Relaxed structures: Im-3m K(100) on Pnma TiSi(110)

4 cells of K(100) on 3 of TiSi(110), with [01-1] along [1-10]; the film is strained by −0.2% and −0.8% in the plane and +1.5% along its normal. The learned potential PET-MAD placed the film on the substrate, for up to three pairs of terminations. DFT then relaxed up to 6 Å on each side of the interface, with the rest of the substrate held and the rest of the film rigid, and the same atoms of each slab alone.

The interface (K20Si48Ti48), relaxed in r2SCAN+rVV10:
116
Lattice="0 7.4433 0 -14.9643 0 0 0 0 38.4" pbc="T T F"
Si -13.129 0.611 7.207
Si -8.141 0.611 7.207
Si -3.152 0.611 7.207
Ti -10.615 0.014 7.824
Ti -5.627 0.014 7.824
Ti -0.639 0.014 7.824
Ti -14.362 2.746 8.324
Ti -9.374 2.746 8.324
Ti -4.386 2.746 8.324
Si -11.831 2.145 8.407
Si -6.843 2.145 8.407
Si -1.855 2.145 8.407
Si -14.331 5.261 8.678
Si -9.343 5.261 8.678
Si -4.355 5.261 8.678
Ti -11.873 4.509 9.336
Ti -6.884 4.509 9.336
Ti -1.896 4.509 9.336
Ti -13.111 7.362 9.735
Ti -8.123 7.362 9.735
Ti -3.135 7.362 9.735
Si -10.696 6.593 10.154
Si -5.708 6.593 10.154
Si -0.72 6.593 10.154
Si -13.149 2.371 10.458
Si -8.161 2.371 10.458
Si -3.172 2.371 10.458
Ti -10.604 1.622 10.832
Ti -5.616 1.622 10.832
Ti -0.628 1.622 10.832
Ti -14.319 4.509 11.274
Ti -9.331 4.509 11.274
Ti -4.343 4.509 11.274
Si -11.732 3.751 11.74
Si -6.744 3.751 11.74
Si -1.756 3.751 11.74
Si -14.239 6.955 12.006
Si -9.251 6.955 12.006
Si -4.263 6.955 12.006
Ti -11.835 6.202 12.427
Ti -6.847 6.202 12.427
Ti -1.859 6.202 12.427
Ti -13.11 1.627 12.879
Ti -8.121 1.627 12.879
Ti -3.133 1.627 12.879
Si -10.698 0.879 13.296
Si -5.71 0.879 13.296
Si -0.722 0.879 13.296
Si -13.192 4.101 13.575
Si -8.204 4.101 13.575
Si -3.216 4.101 13.575
Ti -10.616 3.353 13.992
Ti -5.627 3.353 13.992
Ti -0.639 3.353 13.992
Ti -14.317 6.237 14.468
Ti -9.331 6.237 14.466
Ti -4.342 6.234 14.469
Si -11.74 5.468 14.915
Si -6.754 5.467 14.908
Si -1.763 5.469 14.911
Si -14.23 1.274 15.121
Si -9.246 1.274 15.12
Si -4.256 1.263 15.135
Ti -11.823 0.498 15.606
Ti -6.84 0.491 15.603
Ti -1.842 0.498 15.607
Ti -13.097 3.392 16.087
Ti -8.111 3.385 16.084
Ti -3.119 3.389 16.07
Si -10.653 2.648 16.439
Si -5.672 2.638 16.433
Si -0.671 2.656 16.428
Si -13.198 5.869 16.747
Si -8.212 5.861 16.74
Si -3.216 5.868 16.743
Ti -5.628 5.091 17.235
Ti -0.638 5.101 17.247
Ti -10.614 5.095 17.259
Ti -14.358 0.54 17.508
Ti -9.366 0.534 17.504
Ti -4.376 0.522 17.552
Si -11.833 7.216 18.201
Si -6.842 7.206 18.19
Si -1.846 7.214 18.212
Ti -11.897 2.285 18.54
Ti -6.9 2.261 18.543
Ti -1.912 2.277 18.509
Si -14.333 2.855 18.529
Si -9.339 2.855 18.522
Si -4.34 2.871 18.466
Ti -13.048 4.959 19.059
Ti -8.082 4.967 19.055
Ti -3.122 5.002 19.067
Si -5.673 4.29 19.79
Si -0.727 4.334 19.812
Si -10.65 4.341 19.855
K -14.733 0.003 20.828
K -9.875 0.275 20.78
K -5.71 7.149 21.244
K -3.354 2.383 21.582
K -13.398 3.083 22.078
K -7.88 3.3 22.206
K -2.343 5.62 23.057
K -10.836 5.692 23.451
K -10.457 2.03 25.919
K -2.975 2.03 25.919
K -14.198 5.751 25.919
K -6.716 5.751 25.919
K -14.197 2.024 28.608
K -6.715 2.024 28.608
K -10.456 5.746 28.608
K -2.974 5.746 28.608
K -10.456 2.028 31.297
K -2.973 2.028 31.297
K -14.197 5.75 31.297
K -6.714 5.75 31.297

The strained slab of Im-3m K(100) alone (K20), relaxed in r2SCAN+rVV10:
20
Lattice="0 7.4433 0 -14.9643 0 0 0 0 24" pbc="T T F"
K -10.498 1.9 6.606
K -3.013 1.907 6.607
K -14.233 5.634 6.606
K -6.763 5.624 6.606
K -14.258 1.914 9.368
K -6.776 1.906 9.366
K -10.52 5.62 9.37
K -3.041 5.63 9.365
K -10.53 1.911 12.016
K -3.048 1.911 12.016
K -14.271 5.633 12.016
K -6.789 5.633 12.016
K -14.27 1.906 14.705
K -6.788 1.906 14.705
K -10.529 5.628 14.705
K -3.047 5.628 14.705
K -10.529 1.91 17.394
K -3.047 1.91 17.394
K -14.27 5.632 17.394
K -6.788 5.632 17.394
